Relaxed surfaces of Li3Ge (R-3m)

Miller indices refer to the conventional cell with roughly a = 4.4 Å, c = 42.4 Å. A slab's termination, or an adsorbate's site, needn't be the most stable one. Unless it was free, the lattice is the bulk crystal's, which may come from another functional.

A (0001) slab (4 Ge and 12 Li atoms), relaxed in r2SCAN:
16
Lattice="4.4235 0 0 -2.2117 3.8308 0 0 0 27.0593" pbc="T T F"
Li 0 0 7.139
Li 0 2.554 8.047
Ge 2.212 1.277 8.533
Li 0 0 9.604
Li 0 2.554 10.587
Li 2.212 1.277 11.189
Ge 0 0 12.278
Li 0 2.554 13.252
Li 2.212 1.277 13.807
Ge 0 0 14.782
Li 0 2.554 15.871
Li 2.212 1.277 16.473
Li 0 0 17.455
Ge 0 2.554 18.526
Li 2.212 1.277 19.012
Li 0 0 19.92

A (0001) slab with H added as an adsorbate (12 Ge, 1 H and 36 Li atoms), relaxed in r2SCAN with the first 24 atoms held:
49
Lattice="0 7.6617 0 -6.6352 3.8308 0 0 0 27.0593" pbc="T T F"
Li 0 0 5.889
Li -2.212 3.831 5.889
Li -4.423 7.662 5.889
Li -4.423 2.554 6.797
Li 0 2.554 6.797
Li -2.212 6.385 6.797
Ge -2.212 1.277 7.283
Ge -4.423 5.108 7.283
Ge 0 5.108 7.283
Li 0 0 8.354
Li -2.212 3.831 8.354
Li -4.423 7.662 8.354
Li -4.423 2.554 9.337
Li 0 2.554 9.337
Li -2.212 6.385 9.337
Li -2.212 1.277 9.939
Li -4.423 5.108 9.939
Li 0 5.108 9.939
Ge 0 0 11.028
Ge -2.212 3.831 11.028
Ge -4.423 7.662 11.028
Li -4.423 2.554 12.002
Li 0 2.554 12.002
Li -2.212 6.385 12.002
Li -4.423 5.108 12.498
Li -2.212 1.277 12.63
Li 0 5.108 12.63
Ge -6.61 3.845 13.527
Ge -2.237 3.845 13.527
Ge -4.423 7.632 13.527
Li -0.04 2.577 14.624
Li -2.172 6.408 14.624
Li -4.423 10.169 14.624
Li -4.423 5.108 15.104
Li -2.212 1.277 15.486
Li 0 5.108 15.486
Li -2.199 3.824 16.378
Li -4.423 7.676 16.378
Li -0.012 7.655 16.378
Ge -0.022 2.567 17.211
Ge -2.19 6.397 17.211
Ge -4.423 10.19 17.211
Li -4.423 5.108 17.576
Li -2.212 1.277 18.063
Li 0 5.108 18.063
Li -5.997 4.199 19.03
Li -2.85 4.199 19.03
Li -4.423 6.925 19.03
H -4.423 5.108 19.523

A (0001) slab with H added as an adsorbate (12 Ge, 1 H and 36 Li atoms), relaxed in r2SCAN with the first 24 atoms held:
49
Lattice="0 7.6617 0 -6.6352 3.8308 0 0 0 27.0593" pbc="T T F"
Li 0 0 5.889
Li -2.212 3.831 5.889
Li -4.423 7.662 5.889
Li -4.423 2.554 6.797
Li 0 2.554 6.797
Li -2.212 6.385 6.797
Ge -2.212 1.277 7.283
Ge -4.423 5.108 7.283
Ge 0 5.108 7.283
Li 0 0 8.354
Li -2.212 3.831 8.354
Li -4.423 7.662 8.354
Li -4.423 2.554 9.337
Li 0 2.554 9.337
Li -2.212 6.385 9.337
Li -2.212 1.277 9.939
Li -4.423 5.108 9.939
Li 0 5.108 9.939
Ge 0 0 11.028
Ge -2.212 3.831 11.028
Ge -4.423 7.662 11.028
Li -4.423 2.554 12.002
Li 0 2.554 12.002
Li -2.212 6.385 12.002
Li -2.206 1.28 12.526
Li -4.426 5.115 12.528
Li -6.63 8.933 12.528
Ge -6.623 3.832 13.54
Ge -2.205 3.841 13.54
Ge -4.413 7.668 13.568
Li -0.012 2.547 14.595
Li -4.395 2.556 14.621
Li -2.195 6.408 14.621
Li -2.197 1.285 15.093
Li -4.339 5.069 15.117
Li -6.626 9.031 15.117
Li -6.58 3.828 16.181
Li -2.186 3.88 16.181
Li -4.324 7.719 16.208
Ge -4.37 2.584 17.268
Ge -6.533 6.444 17.321
Ge -2.159 6.417 17.268
Li -2.185 1.293 17.624
Li -4.333 5.121 17.711
Li -6.579 9.011 17.711
H -0.812 2.085 18.578
Li -2.185 3.834 18.631
Li -6.619 3.852 18.631
Li -4.328 7.717 18.648

A (0001) slab with H added as an adsorbate (12 Ge, 1 H and 36 Li atoms), relaxed in r2SCAN with the first 24 atoms held:
49
Lattice="0 7.6617 0 -6.6352 3.8308 0 0 0 27.0593" pbc="T T F"
Li 0 0 5.889
Li -2.212 3.831 5.889
Li -4.423 7.662 5.889
Li -4.423 2.554 6.797
Li 0 2.554 6.797
Li -2.212 6.385 6.797
Ge -2.212 1.277 7.283
Ge -4.423 5.108 7.283
Ge 0 5.108 7.283
Li 0 0 8.354
Li -2.212 3.831 8.354
Li -4.423 7.662 8.354
Li -4.423 2.554 9.337
Li 0 2.554 9.337
Li -2.212 6.385 9.337
Li -2.212 1.277 9.939
Li -4.423 5.108 9.939
Li 0 5.108 9.939
Ge 0 0 11.028
Ge -2.212 3.831 11.028
Ge -4.423 7.662 11.028
Li -4.423 2.554 12.002
Li 0 2.554 12.002
Li -2.212 6.385 12.002
Li -4.42 5.106 12.532
Li 0 5.111 12.532
Li -2.215 8.937 12.532
Ge -2.217 3.834 13.544
Ge -4.418 7.665 13.544
Ge 0 7.655 13.544
Li 0 2.554 14.515
Li -4.423 2.554 14.635
Li -2.212 6.385 14.635
Li -2.197 1.285 15.136
Li -4.438 5.116 15.136
Li 0 5.091 15.136
Li -2.248 3.852 16.189
Li 0 7.619 16.189
Li -4.387 7.683 16.189
Ge 0 2.554 17.022
Ge -4.423 2.554 17.34
Ge -2.212 6.385 17.34
Li -2.181 1.295 17.671
Li -4.454 5.126 17.671
Li 0 5.072 17.671
H 0 2.554 18.631
Li -2.373 3.924 18.644
Li 0 7.476 18.644
Li -4.262 7.755 18.644

A (0001) slab with CH3 added as an adsorbate (1 C, 12 Ge, 3 H and 36 Li atoms), relaxed in r2SCAN with the first 24 atoms held:
52
Lattice="0 7.6617 0 -6.6352 3.8308 0 0 0 27.0593" pbc="T T F"
Li 0 0 5.889
Li -2.212 3.831 5.889
Li -4.423 7.662 5.889
Li -4.423 2.554 6.797
Li 0 2.554 6.797
Li -2.212 6.385 6.797
Ge -2.212 1.277 7.283
Ge -4.423 5.108 7.283
Ge 0 5.108 7.283
Li 0 0 8.354
Li -2.212 3.831 8.354
Li -4.423 7.662 8.354
Li -4.423 2.554 9.337
Li 0 2.554 9.337
Li -2.212 6.385 9.337
Li -2.212 1.277 9.939
Li -4.423 5.108 9.939
Li 0 5.108 9.939
Ge 0 0 11.028
Ge -2.212 3.831 11.028
Ge -4.423 7.662 11.028
Li -4.423 2.554 12.002
Li 0 2.554 12.002
Li -2.212 6.385 12.002
Li 0 5.112 12.388
Li -2.208 1.276 12.812
Li -4.428 5.107 12.812
Ge -2.13 3.88 13.47
Ge 0 7.563 13.493
Ge -4.505 7.71 13.47
Li 0 2.33 14.727
Li -4.292 2.664 14.757
Li -2.343 6.495 14.757
Li 0 5.127 14.883
Li -2.118 3.842 16.091
Li -4.516 7.673 16.092
Li 0 7.588 16.466
Li -4.362 5.104 16.708
Li -2.272 8.934 16.71
Ge 0.001 2.53 17.329
Li 0.001 4.994 17.435
Ge -2.196 6.354 17.445
Ge -4.439 10.185 17.445
Li -2.299 3.806 18.548
Li -4.335 7.636 18.549
Li -1.295 0.89 19.06
Li -5.339 4.72 19.059
Li 0 6.423 19.389
C 0 0.376 20.742
H -0.85 0.964 21.129
H -5.774 4.778 21.131
H -0.009 7.155 21.405

A (0001) slab with CH3 added as an adsorbate (1 C, 12 Ge, 3 H and 36 Li atoms), relaxed in r2SCAN with the first 24 atoms held:
52
Lattice="0 7.6617 0 -6.6352 3.8308 0 0 0 27.0593" pbc="T T F"
Li 0 0 5.889
Li -2.212 3.831 5.889
Li -4.423 7.662 5.889
Li -4.423 2.554 6.797
Li 0 2.554 6.797
Li -2.212 6.385 6.797
Ge -2.212 1.277 7.283
Ge -4.423 5.108 7.283
Ge 0 5.108 7.283
Li 0 0 8.354
Li -2.212 3.831 8.354
Li -4.423 7.662 8.354
Li -4.423 2.554 9.337
Li 0 2.554 9.337
Li -2.212 6.385 9.337
Li -2.212 1.277 9.939
Li -4.423 5.108 9.939
Li 0 5.108 9.939
Ge 0 0 11.028
Ge -2.212 3.831 11.028
Ge -4.423 7.662 11.028
Li -4.423 2.554 12.002
Li 0 2.554 12.002
Li -2.212 6.385 12.002
Li -4.423 5.108 12.542
Li -2.212 1.277 12.616
Li 0 5.108 12.617
Ge -6.619 3.841 13.526
Ge -2.229 3.84 13.526
Ge -4.423 7.643 13.526
Li -0.029 2.571 14.618
Li -2.182 6.401 14.618
Li -4.424 10.182 14.618
Li -4.423 5.108 15.234
Li -2.212 1.277 15.452
Li 0 5.108 15.457
Li -2.197 3.821 16.358
Li -4.423 7.68 16.358
Li -0.016 7.653 16.358
Ge -0.012 2.562 17.202
Ge -2.199 6.392 17.202
Ge -4.424 10.201 17.202
Li -4.423 5.108 17.74
Li -2.212 1.277 18.029
Li 0 5.108 18.033
Li -6.076 4.152 18.982
Li -2.769 4.155 18.982
Li -4.425 7.017 18.982
C -4.423 5.108 20.185
H -5.274 4.625 20.706
H -3.58 4.613 20.706
H -4.416 6.086 20.706

A (0001) slab with CH3 added as an adsorbate (1 C, 12 Ge, 3 H and 36 Li atoms), relaxed in r2SCAN with the first 24 atoms held:
52
Lattice="0 7.6617 0 -6.6352 3.8308 0 0 0 27.0593" pbc="T T F"
Li 0 0 5.889
Li -2.212 3.831 5.889
Li -4.423 7.662 5.889
Li -4.423 2.554 6.797
Li 0 2.554 6.797
Li -2.212 6.385 6.797
Ge -2.212 1.277 7.283
Ge -4.423 5.108 7.283
Ge 0 5.108 7.283
Li 0 0 8.354
Li -2.212 3.831 8.354
Li -4.423 7.662 8.354
Li -4.423 2.554 9.337
Li 0 2.554 9.337
Li -2.212 6.385 9.337
Li -2.212 1.277 9.939
Li -4.423 5.108 9.939
Li 0 5.108 9.939
Ge 0 0 11.028
Ge -2.212 3.831 11.028
Ge -4.423 7.662 11.028
Li -4.423 2.554 12.002
Li 0 2.554 12.002
Li -2.212 6.385 12.002
Li -6.63 8.945 12.58
Li -2.214 8.931 12.58
Li -4.436 5.115 12.748
Ge -2.163 3.803 13.477
Ge -0.061 7.631 13.517
Ge -4.428 7.73 13.516
Li -4.428 2.724 14.625
Li -2.362 6.303 14.625
Li -6.491 6.301 14.677
Li -2.256 8.895 15.362
Li -6.619 8.999 15.363
Li -2.123 3.779 16.062
Li -4.395 5.091 16.413
Li -0.054 7.637 16.415
Li -4.428 7.72 16.414
Ge -4.332 2.554 17.177
Ge -2.166 6.305 17.178
Ge -0.062 2.59 17.286
Li -2.216 8.803 18.005
Li -6.519 9.009 18.006
Li -2.458 3.972 18.446
Li -5.512 4.185 18.872
Li -4.172 6.511 18.871
Li -6.541 6.327 19.82
C -4.888 5.373 20.677
H -4.729 4.3 20.875
H -3.893 5.8 20.885
H -5.465 5.689 21.566

A (0001) slab with CH3 added as an adsorbate (1 C, 12 Ge, 3 H and 36 Li atoms), relaxed in r2SCAN with the first 24 atoms held:
52
Lattice="0 7.6617 0 -6.6352 3.8308 0 0 0 27.0593" pbc="T T F"
Li 0 0 5.889
Li -2.212 3.831 5.889
Li -4.423 7.662 5.889
Li -4.423 2.554 6.797
Li 0 2.554 6.797
Li -2.212 6.385 6.797
Ge -2.212 1.277 7.283
Ge -4.423 5.108 7.283
Ge 0 5.108 7.283
Li 0 0 8.354
Li -2.212 3.831 8.354
Li -4.423 7.662 8.354
Li -4.423 2.554 9.337
Li 0 2.554 9.337
Li -2.212 6.385 9.337
Li -2.212 1.277 9.939
Li -4.423 5.108 9.939
Li 0 5.108 9.939
Ge 0 0 11.028
Ge -2.212 3.831 11.028
Ge -4.423 7.662 11.028
Li -4.423 2.554 12.002
Li 0 2.554 12.002
Li -2.212 6.385 12.002
Li -4.418 5.105 12.535
Li 0 5.114 12.535
Li -2.217 8.936 12.535
Ge -2.222 3.837 13.543
Ge 0 7.65 13.543
Ge -4.413 7.668 13.543
Li 0 2.554 14.465
Li -4.423 2.554 14.665
Li -2.212 6.385 14.665
Li -2.132 1.323 15.146
Li 0 5.016 15.146
Li -4.503 5.154 15.146
Li -2.271 3.865 16.232
Li 0 7.593 16.232
Li -4.364 7.696 16.232
Ge 0 2.554 16.861
Ge -4.423 2.554 17.44
Ge -2.212 6.385 17.44
Li -2.088 1.349 17.667
Li 0 4.964 17.667
Li -4.548 5.179 17.667
Li -2.572 4.039 18.76
Li 0 7.246 18.76
Li -4.064 7.869 18.76
C 0 2.554 18.972
H -0.875 2.049 19.422
H 0 3.564 19.422
H -5.76 5.88 19.422

A (0001) slab (12 Ge and 36 Li atoms), relaxed in r2SCAN with the first 24 atoms held:
48
Lattice="0 7.6617 0 -6.6352 3.8308 0 0 0 27.0593" pbc="T T F"
Li 0 0 5.889
Li -2.212 3.831 5.889
Li -4.423 7.662 5.889
Li -4.423 2.554 6.797
Li 0 2.554 6.797
Li -2.212 6.385 6.797
Ge -2.212 1.277 7.283
Ge -4.423 5.108 7.283
Ge 0 5.108 7.283
Li 0 0 8.354
Li -2.212 3.831 8.354
Li -4.423 7.662 8.354
Li -4.423 2.554 9.337
Li 0 2.554 9.337
Li -2.212 6.385 9.337
Li -2.212 1.277 9.939
Li -4.423 5.108 9.939
Li 0 5.108 9.939
Ge 0 0 11.028
Ge -2.212 3.831 11.028
Ge -4.423 7.662 11.028
Li -4.423 2.554 12.002
Li 0 2.554 12.002
Li -2.212 6.385 12.002
Li -4.424 5.107 12.562
Li 0 5.107 12.56
Li -2.212 8.938 12.562
Ge -2.211 3.831 13.527
Ge -4.424 7.661 13.527
Ge 0 7.66 13.527
Li -4.423 2.554 14.623
Li 0 2.553 14.622
Li -2.212 6.384 14.623
Li -2.21 1.276 15.247
Li -4.424 5.108 15.246
Li 0 5.106 15.241
Li 0 0 16.204
Li -2.213 3.83 16.204
Li -4.422 7.661 16.205
Ge -4.422 2.555 17.263
Ge 0.001 2.553 17.262
Ge -2.212 6.386 17.262
Li -2.211 1.278 17.767
Li -4.423 5.108 17.766
Li 0.001 5.108 17.759
Li -2.207 3.835 18.659
Li -4.427 7.665 18.659
Li 0 7.657 18.658
